Relaxed crystal structures

YNi3 (R-3m), relaxed in PBE:
{"group": "R-3m", "cell": {"a": 4.97, "c": 24.414}, "sites": [["Y", "3a", 0, 0, 0], ["Y", "6c", 0, 0, 0.1388], ["Ni", "3b", 0, 0, 0.5], ["Ni", "6c", 0, 0, 0.333], ["Ni", "18h", 0.1663, 0.8337, 0.2515]]}

CaNi2Rh (R-3m), relaxed in PBE:
{"group": "R-3m", "cell": {"a": 5.059, "c": 25.292}, "sites": [["Ca", "3a", 0, 0, 0], ["Ca", "6c", 0, 0, 0.1398], ["Rh", "3b", 0, 0, 0.5], ["Rh", "6c", 0, 0, 0.3329], ["Ni", "18h", 0.1666, 0.8334, 0.2517]]}

Li2CaNi6Rh3 (R-3m), relaxed in PBE:
{"group": "R-3m", "cell": {"a": 4.926, "c": 24.436}, "sites": [["Ca", "3a", 0, 0, 0], ["Li", "6c", 0, 0, 0.145], ["Rh", "3b", 0, 0, 0.5], ["Rh", "6c", 0, 0, 0.3342], ["Ni", "18h", 0.1635, 0.8365, 0.2471]]}

Sc2TiNi9 (R-3m), relaxed in PBE:
{"group": "R-3m", "cell": {"a": 4.765, "c": 23.776}, "sites": [["Ti", "3a", 0, 0, 0], ["Sc", "6c", 0, 0, 0.1376], ["Ni", "3b", 0, 0, 0.5], ["Ni", "6c", 0, 0, 0.3335], ["Ni", "18h", 0.1655, 0.8345, 0.25]]}

ScMgNi4 (R-3m), relaxed in PBE:
{"group": "R-3m", "cell": {"a": 4.854, "c": 23.855}, "sites": [["Ni", "3a", 0, 0, 0], ["Ni", "3b", 0, 0, 0.5], ["Sc", "6c", 0, 0, 0.1912], ["Mg", "6c", 0, 0, 0.3159], ["Ni", "18h", 0.1663, 0.8337, 0.0838]]}
